NiPt2Ag3Bi6 (R-3)

NiPt2Ag3Bi6 was built from PtAgBi2 (P-3m1; itself a constructed crystal) by replacing 33.3% of the Pt by Ni in an ordered pattern.

How was it computed?
The geometry is from r2SCAN (our DFT code, 500 eV cutoff) under symmetry constraints. Values from the hybrid HSE06 (our DFT code), PBEsol (our DFT code) and the machine-learned potential PET-OMat-S follow a separate relaxation.

Computing times, on virtual CPUs of a shared AMD EPYC server
Method | k-points | One run
r2SCAN (our DFT code) | 5×5×5 | 91 s on 1 CPU
PBEsol (our DFT code) | 5×5×5 | 56 s on 1 CPU
mBEEF (VASP) | 5×5×5 | not given
r2SCAN+rVV10 (our DFT code) | 5×5×5 | 64 s on 1 CPU
HSE06 (our DFT code) | 5×5×5 | 66 s on 8 CPUs
HSEsol (our DFT code) | 5×5×5 | 54 s on 8 CPUs
PET-OMat-S | n/a | under 1 s on 1 CPU
One run is the wall time to compute the 12-atom cell from scratch, at fixed geometry with those k-points, plus any analysis of its bands, orbitals and charges, which differs between methods.

The properties listed below are for a state with no moment on Ni. HSE06 tends to make a metal's bands too wide and its moments too large, so a GGA is often nearer to measurement. The density of states is a broadened average over interpolated bands, and can be 20% or more from the value at the Fermi level itself.

Where are the atoms?
The crystal is trigonal (R-3). Its primitive cell in extended XYZ format, in Å:
12
Lattice="4.404 0 5.6969 -2.202 3.814 5.6969 -2.202 -3.814 5.6969" pbc="T T T"
Ag 0 0 2.85
Ag 0 0 8.545
Ag 0 0 14.241
Ni 0 0 0
Pt 0 0 5.704
Pt 0 0 11.387
Bi -2.203 -1.354 6.893
Bi -0.071 2.585 6.893
Bi 2.275 -1.231 6.893
Bi 0.071 -2.585 10.198
Bi 2.203 1.354 10.198
Bi -2.275 1.231 10.198

What is known of its stability?
At 0 K, r2SCAN finds no imaginary vibration at the zone centre.

What does the calculation predict?
Property | r2SCAN | HSE06 | PBEsol | PET-OMat-S
Formation energy (eV/atom) | −0.078 | −0.154 | −0.095 | −0.090
Volume per atom (Å³) | 23.92 | 23.87 | 23.24 | 24.66
Bulk modulus (GPa) | n/a | 75 | 86 | 68
Density of states within 0.4 eV of E_F (states/eV per atom) | 0.36 | 0.30 | 0.39 | n/a
Shear modulus (GPa) | n/a | 22 | 24 | 20
Debye temperature from elasticity (K) | n/a | 160 | 167 | 153

It has no band gap in r2SCAN. It has none in HSE06 or HSEsol either.